Relaxed structures: Ti2Au

One point defect at a time was put into Ti2Au: Ti vacancy; Au vacancy; H interstitial. The perfect cell has 27 atoms. Its lattice was held, and the atoms relaxed.

A neutral Ti vacancy in Ti2Au (I4/mmm), 27-atom cell, relaxed in r2SCAN:
{"group": "I4mm", "cell": {"a": 9.041, "c": 11.218}, "sites": [["Au", "2a", 0, 0, 0.6544], ["Au", "8c", 0.1601, 0.1601, 0.1896], ["Au", "8d", 0, 0.333, 0.6527], ["Ti", "2a", 0, 0, 0.0009], ["Ti", "8c", 0.163, 0.163, 0.8301], ["Ti", "8c", 0.1701, 0.1701, 0.4909], ["Ti", "8d", 0, 0.3208, 0.0026], ["Ti", "8d", 0, 0.344, 0.3365]]}

A neutral Ti vacancy in Ti2Au (I4/mmm), 27-atom cell, relaxed in PBEsol:
{"group": "I4mm", "cell": {"a": 8.965, "c": 11.137}, "sites": [["Au", "2a", 0, 0, 0.6515], ["Au", "8c", 0.1601, 0.1601, 0.1906], ["Au", "8d", 0, 0.3325, 0.6521], ["Ti", "2a", 0, 0, 0.0019], ["Ti", "8c", 0.1622, 0.1622, 0.8301], ["Ti", "8c", 0.1711, 0.1711, 0.4901], ["Ti", "8d", 0, 0.3197, 0.0031], ["Ti", "8d", 0, 0.346, 0.3368]]}

A neutral Au vacancy in Ti2Au (I4/mmm), 27-atom cell, relaxed in r2SCAN:
{"group": "I4/mmm", "cell": {"a": 9.041, "c": 11.218}, "sites": [["Au", "8h", 0.1679, 0.1679, 0.5], ["Au", "8i", 0, 0.3344, 0], ["Ti", "4e", 0, 0, 0.3317], ["Ti", "16m", 0.1633, 0.1633, 0.1657], ["Ti", "16n", 0, 0.333, 0.3315]]}

A neutral Au vacancy in Ti2Au (I4/mmm), 27-atom cell, relaxed in PBEsol:
{"group": "I4/mmm", "cell": {"a": 8.965, "c": 11.137}, "sites": [["Au", "8h", 0.168, 0.168, 0.5], ["Au", "8i", 0, 0.3355, 0], ["Ti", "4e", 0, 0, 0.3319], ["Ti", "16m", 0.1631, 0.1631, 0.1656], ["Ti", "16n", 0, 0.3327, 0.331]]}

A neutral H interstitial in Ti2Au (I4/mmm), 27-atom cell, relaxed in r2SCAN:
{"group": "Imm2", "cell": {"a": 9.041, "b": 9.041, "c": 11.218}, "sites": [["Au", "2a", 0, 0, 0.3075], ["Au", "4c", 0.1675, 0.5, 0.8109], ["Au", "4d", 0, 0.3343, 0.3345], ["Au", "8e", 0.168, 0.1642, 0.8442], ["H", "2b", 0, 0.5, 0.0872], ["Ti", "2a", 0, 0, 0.0059], ["Ti", "2a", 0, 0, 0.6653], ["Ti", "4c", 0.1629, 0.5, 0.5047], ["Ti", "4c", 0.1781, 0.5, 0.1675], ["Ti", "4d", 0, 0.3219, 0.6625], ["Ti", "4d", 0, 0.3369, 0.9919], ["Ti", "8e", 0.1641, 0.1584, 0.4936], ["Ti", "8e", 0.1691, 0.1769, 0.1593]]}

A neutral H interstitial in Ti2Au (I4/mmm), 27-atom cell, relaxed in PBEsol:
{"group": "Imm2", "cell": {"a": 8.965, "b": 8.965, "c": 11.137}, "sites": [["Au", "2a", 0, 0, 0.3059], ["Au", "4c", 0.1677, 0.5, 0.8089], ["Au", "4d", 0, 0.3349, 0.336], ["Au", "8e", 0.1681, 0.1637, 0.845], ["H", "2b", 0, 0.5, 0.0885], ["Ti", "2a", 0, 0, 0.0074], ["Ti", "2a", 0, 0, 0.6653], ["Ti", "4c", 0.1629, 0.5, 0.5065], ["Ti", "4c", 0.1785, 0.5, 0.1679], ["Ti", "4d", 0, 0.3198, 0.6622], ["Ti", "4d", 0, 0.3386, 0.9907], ["Ti", "8e", 0.1643, 0.157, 0.4931], ["Ti", "8e", 0.1689, 0.179, 0.1587]]}
